Relaxed structures: Pnma SnSe(100) on F-43m InP(110)

4 cells of SnSe(100) on 3 of InP(110), with [010] along [1-10]; the film is strained by +1.2% and −4.2% in the plane and +1.1% along its normal. The learned potential PET-MAD placed the film on the substrate, for up to three pairs of terminations. DFT then relaxed up to 6 Å on each side of the interface, with the rest of the substrate held and the rest of the film rigid, and the same atoms of each slab alone.

The interface (33 In, 33 P, 32 Se and 32 Sn atoms), relaxed in r2SCAN+rVV10:
130
Lattice="4.162 0 0 0 17.658 0 0 0 57.6" pbc="T T F"
P 2.079 4.235 6.602
P 2.079 10.121 6.602
P 2.079 16.007 6.602
In 4.16 5.468 7.263
In 4.16 11.354 7.263
In 4.16 17.24 7.263
In 2.084 2.93 8.823
In 2.084 8.816 8.823
In 2.084 14.702 8.823
P 0.002 1.466 8.923
P 0.002 7.352 8.923
P 0.002 13.238 8.923
P 2.082 4.383 10.957
In 0.002 5.865 11.017
P 2.082 10.269 10.957
In 0.002 11.752 11.017
P 2.082 16.155 10.957
In 0.002 17.637 11.017
P 0 1.472 13.063
In 2.081 2.943 13.063
P 0 7.357 13.063
In 2.081 8.829 13.063
P 0 13.243 13.063
In 2.081 14.715 13.063
In 0 0 15.144
P 2.081 4.415 15.144
In 0 5.886 15.144
P 2.081 10.3 15.144
In 0 11.772 15.144
P 2.081 16.186 15.144
P 0 1.472 17.225
In 2.081 2.943 17.225
P 0 7.357 17.225
In 2.081 8.829 17.225
P 0 13.243 17.225
In 2.081 14.715 17.225
In 0 0 19.306
P 2.081 4.415 19.306
In 0 5.886 19.306
P 2.081 10.3 19.306
In 0 11.772 19.306
P 2.081 16.186 19.306
P 0 1.472 21.387
In 2.081 2.943 21.387
P 0 7.357 21.387
In 2.081 8.829 21.387
P 0 13.243 21.387
In 2.081 14.715 21.387
In 4.16 5.865 23.446
In 4.16 11.731 23.43
P 2.078 16.232 23.427
In 4.159 0.035 23.509
P 2.079 4.372 23.509
P 2.079 10.271 23.473
P 4.158 13.255 25.446
In 2.077 14.688 25.433
P 4.157 7.398 25.517
In 2.076 2.908 25.635
In 2.076 8.866 25.619
P 4.157 1.427 25.684
In 4.156 5.527 27.174
In 4.154 11.765 27.484
P 2.072 15.998 27.577
P 2.073 10.307 27.701
In 4.153 17.411 27.651
P 2.075 4.281 27.803
Se 4.152 13.152 29.804
Sn 2.071 15.027 30.073
Se 4.15 0.135 30.405
Sn 2.068 2.092 30.434
Sn 2.071 10.616 30.427
Sn 2.069 6.315 30.56
Se 4.151 8.768 30.761
Se 4.149 4.448 30.898
Se 2.068 2.154 33.206
Se 2.069 6.667 33.272
Se 2.067 15.278 33.275
Se 2.068 11.041 33.393
Sn 4.15 8.505 33.494
Sn 4.147 17.014 33.535
Sn 4.149 3.977 33.586
Sn 4.149 12.688 34.013
Sn 2.072 0.657 36.319
Sn 2.072 5.072 36.319
Sn 2.072 9.486 36.319
Sn 2.072 13.901 36.319
Se 4.149 2.456 36.658
Se 4.149 6.87 36.658
Se 4.149 11.285 36.658
Se 4.149 15.699 36.658
Se 2.066 0.248 39.06
Se 2.066 4.663 39.06
Se 2.066 9.077 39.06
Se 2.066 13.492 39.06
Sn 4.147 2.861 39.397
Sn 4.147 7.276 39.397
Sn 4.147 11.69 39.397
Sn 4.147 16.105 39.397
Sn 2.06 1.857 42.124
Sn 2.06 6.272 42.124
Sn 2.06 10.686 42.124
Sn 2.06 15.101 42.124
Se 4.145 0.06 42.464
Se 4.145 4.475 42.464
Se 4.145 8.89 42.464
Se 4.145 13.304 42.464
Se 2.067 2.267 44.863
Se 2.067 6.682 44.863
Se 2.067 11.096 44.863
Se 2.067 15.511 44.863
Sn 4.148 4.066 45.203
Sn 4.148 8.481 45.203
Sn 4.148 12.895 45.203
Sn 4.148 17.31 45.203
Sn 2.065 0.585 47.999
Sn 2.065 4.999 47.999
Sn 2.065 9.414 47.999
Sn 2.065 13.828 47.999
Se 4.146 2.418 48.281
Se 4.146 6.832 48.281
Se 4.146 11.247 48.281
Se 4.146 15.662 48.281
Se 2.06 0.22 50.709
Se 2.06 4.635 50.709
Se 2.06 9.049 50.709
Se 2.06 13.464 50.709
Sn 4.14 2.773 50.989
Sn 4.14 7.188 50.989
Sn 4.14 11.602 50.989
Sn 4.14 16.017 50.989

The strained slab of Pnma SnSe(100) alone (32 Se and 32 Sn atoms), relaxed in r2SCAN+rVV10:
64
Lattice="4.162 0 0 0 17.658 0 0 0 33.6" pbc="T T F"
Sn 2.062 2.02 6.594
Sn 2.062 6.434 6.594
Sn 2.062 10.848 6.594
Sn 2.062 15.263 6.594
Se 4.143 0.152 6.881
Se 4.143 4.566 6.88
Se 4.143 8.98 6.881
Se 4.143 13.396 6.88
Se 2.062 2.363 9.284
Se 2.062 6.777 9.284
Se 2.062 11.191 9.284
Se 2.062 15.607 9.284
Sn 4.144 4.22 9.588
Sn 4.144 8.634 9.588
Sn 4.144 13.048 9.588
Sn 4.144 17.463 9.588
Sn 2.084 0.702 12.362
Sn 2.084 5.117 12.362
Sn 2.084 9.531 12.362
Sn 2.084 13.945 12.362
Se 4.161 2.5 12.701
Se 4.161 6.915 12.701
Se 4.161 11.329 12.701
Se 4.161 15.744 12.701
Se 2.077 0.293 15.103
Se 2.077 4.707 15.103
Se 2.077 9.122 15.103
Se 2.077 13.536 15.103
Sn 4.159 2.906 15.44
Sn 4.159 7.32 15.44
Sn 4.159 11.735 15.44
Sn 4.159 16.149 15.44
Sn 2.072 1.902 18.167
Sn 2.072 6.316 18.167
Sn 2.072 10.731 18.167
Sn 2.072 15.145 18.167
Se 4.157 0.105 18.507
Se 4.157 4.52 18.507
Se 4.157 8.934 18.507
Se 4.157 13.349 18.507
Se 2.079 2.312 20.907
Se 2.079 6.726 20.907
Se 2.079 11.141 20.907
Se 2.079 15.555 20.907
Sn 4.159 4.111 21.247
Sn 4.159 8.525 21.247
Sn 4.159 12.94 21.247
Sn 4.159 17.354 21.247
Sn 2.076 0.629 24.042
Sn 2.076 5.044 24.042
Sn 2.076 9.459 24.042
Sn 2.076 13.873 24.042
Se 4.158 2.462 24.325
Se 4.158 6.877 24.325
Se 4.158 11.292 24.325
Se 4.158 15.706 24.325
Se 2.072 0.265 26.752
Se 2.072 4.679 26.752
Se 2.072 9.094 26.752
Se 2.072 13.508 26.752
Sn 4.152 2.818 27.032
Sn 4.152 7.233 27.032
Sn 4.152 11.647 27.032
Sn 4.152 16.062 27.032
